Relaxed structures: F-43m BeSe(110) on F-43m TmNiSb(110)

3 cells of BeSe(110) on 2 of TmNiSb(110), with [1-1-2] along [001]; the film is strained by −1.3% and −1.3% in the plane and +0.8% along its normal. The learned potential PET-MAD placed the film on the substrate, for up to three pairs of terminations. DFT then relaxed up to 6 Å on each side of the interface, with the rest of the substrate held and the rest of the film rigid, and the same atoms of each slab alone.

The interface (30 Be, 20 Ni, 20 Sb, 30 Se and 20 Tm atoms), relaxed in r2SCAN+rVV10:
120
Lattice="0 6.2332 0 -8.8151 0 0 0 0 53.76" pbc="T T F"
Sb -6.612 0.06 7.262
Sb -2.204 0.06 7.262
Tm -6.614 3.171 7.316
Tm -2.207 3.171 7.316
Ni -4.411 1.489 7.514
Ni -0.004 1.489 7.514
Tm -4.407 0.003 9.593
Tm 0 0.003 9.593
Sb -4.41 3.13 9.568
Sb -0.002 3.13 9.568
Ni -6.612 4.648 9.588
Ni -2.204 4.648 9.588
Sb -6.611 0 11.837
Sb -2.204 0 11.837
Ni -4.408 1.558 11.837
Ni 0 1.558 11.837
Tm -6.611 3.117 11.837
Tm -2.204 3.117 11.837
Tm -4.408 0 14.04
Tm 0 0 14.04
Sb -4.408 3.117 14.04
Sb 0 3.117 14.04
Ni -6.611 4.675 14.04
Ni -2.204 4.675 14.04
Sb -6.611 0 16.244
Sb -2.204 0 16.244
Ni -4.408 1.558 16.244
Ni 0 1.558 16.244
Tm -6.611 3.117 16.244
Tm -2.204 3.117 16.244
Tm -4.408 0 18.448
Tm 0 0 18.448
Sb -4.408 3.117 18.448
Sb 0 3.117 18.448
Ni -6.611 4.675 18.448
Ni -2.204 4.675 18.448
Sb -6.611 0 20.652
Sb -2.204 0 20.652
Ni -4.408 1.558 20.652
Ni 0 1.558 20.652
Tm -6.611 3.117 20.652
Tm -2.204 3.117 20.652
Sb -4.388 3.106 22.822
Ni -6.606 4.675 22.828
Sb -8.814 3.109 22.857
Ni -2.195 4.664 22.867
Tm -4.387 6.218 22.892
Tm -0.006 6.22 22.864
Tm -6.515 3.09 24.998
Ni -8.786 1.544 25.057
Ni -4.393 1.494 25.081
Tm -2.27 3.074 25.061
Sb -6.63 6.228 25.062
Sb -2.155 6.204 25.171
Sb -8.758 3.303 26.914
Ni -6.717 4.739 27.2
Sb -4.435 3.188 27.297
Ni -2.127 4.584 27.254
Tm -4.501 6.199 27.315
Tm -8.704 0.134 27.495
Be -7.512 4.508 29.43
Se -1.234 4.813 29.589
Se -7.214 2.297 29.685
Be -5.013 2.456 29.661
Se -4.188 0.456 29.96
Be -2.117 0.344 30.3
Se -4.187 3.554 31.504
Be -1.985 3.679 31.532
Se -7.129 5.545 31.521
Be -7.767 1.429 31.596
Se -1.174 1.621 31.668
Be -4.96 5.594 31.692
Se -7.077 2.502 33.42
Be -4.873 2.537 33.396
Be -7.819 4.588 33.39
Se -1.228 4.639 33.396
Se -4.163 0.445 33.451
Be -1.961 0.484 33.451
Be -7.823 1.497 35.249
Se -1.218 1.489 35.249
Se -4.156 3.567 35.249
Be -1.946 3.575 35.249
Se -7.094 5.644 35.249
Be -4.884 5.652 35.249
Se -4.156 0.45 37.086
Be -1.946 0.458 37.086
Se -7.094 2.528 37.086
Be -4.884 2.536 37.086
Be -7.823 4.614 37.086
Se -1.218 4.605 37.086
Be -7.823 1.497 38.922
Se -1.218 1.489 38.922
Se -4.156 3.567 38.922
Be -1.946 3.575 38.922
Se -7.094 5.644 38.922
Be -4.884 5.652 38.922
Se -4.156 0.45 40.759
Be -1.946 0.458 40.759
Se -7.094 2.528 40.759
Be -4.884 2.536 40.759
Be -7.823 4.614 40.759
Se -1.218 4.605 40.759
Be -7.827 1.492 42.568
Se -1.223 1.482 42.594
Se -4.162 3.559 42.594
Be -1.95 3.57 42.568
Se -7.1 5.637 42.594
Be -4.888 5.648 42.568
Se -4.155 0.451 44.405
Se -7.094 2.529 44.405
Se -1.217 4.607 44.405
Be -1.94 0.467 44.477
Be -4.878 2.545 44.477
Be -7.817 4.623 44.477
Be -8.037 1.194 45.82
Be -2.16 3.272 45.82
Be -5.098 5.35 45.82
Se -1.271 1.413 46.379
Se -4.209 3.491 46.379
Se -7.148 5.568 46.379

The strained slab of F-43m BeSe(110) alone (30 Be and 30 Se atoms), relaxed in r2SCAN+rVV10:
60
Lattice="0 6.2332 0 -8.8151 0 0 0 0 30.24" pbc="T T F"
Se -4.146 0.284 6.735
Se -7.085 2.362 6.735
Se -1.208 4.44 6.735
Be -2.092 0.073 7.287
Be -5.03 2.15 7.287
Be -7.969 4.228 7.287
Be -7.759 1.409 8.634
Be -1.882 3.487 8.633
Be -4.82 5.564 8.633
Se -1.158 1.394 8.714
Se -4.096 3.472 8.714
Se -7.035 5.549 8.714
Se -4.104 0.343 10.522
Se -7.043 2.421 10.522
Se -1.166 4.499 10.522
Be -1.89 0.358 10.553
Be -4.829 2.435 10.554
Be -7.767 4.513 10.554
Be -7.763 1.402 12.366
Se -1.158 1.394 12.366
Se -4.096 3.472 12.366
Be -1.886 3.48 12.366
Se -7.035 5.55 12.366
Be -4.824 5.558 12.366
Se -4.096 0.355 14.202
Be -1.886 0.363 14.202
Se -7.035 2.433 14.202
Be -4.824 2.441 14.202
Be -7.763 4.519 14.202
Se -1.158 4.511 14.202
Be -7.763 1.402 16.039
Se -1.158 1.394 16.039
Se -4.096 3.472 16.039
Be -1.886 3.48 16.039
Se -7.035 5.55 16.039
Be -4.824 5.558 16.039
Se -4.096 0.355 17.875
Be -1.886 0.363 17.875
Se -7.035 2.433 17.875
Be -4.824 2.441 17.875
Be -7.763 4.519 17.875
Se -1.158 4.511 17.875
Be -7.767 1.397 19.685
Se -1.163 1.387 19.711
Se -4.102 3.465 19.711
Be -1.89 3.475 19.685
Se -7.04 5.542 19.711
Be -4.829 5.553 19.685
Se -4.096 0.357 21.521
Se -7.034 2.434 21.521
Se -1.157 4.512 21.521
Be -1.88 0.372 21.594
Be -4.819 2.45 21.594
Be -7.757 4.528 21.594
Be -7.977 1.1 22.937
Be -2.1 3.177 22.937
Be -5.038 5.255 22.937
Se -1.211 1.318 23.496
Se -4.15 3.396 23.496
Se -7.088 5.474 23.496
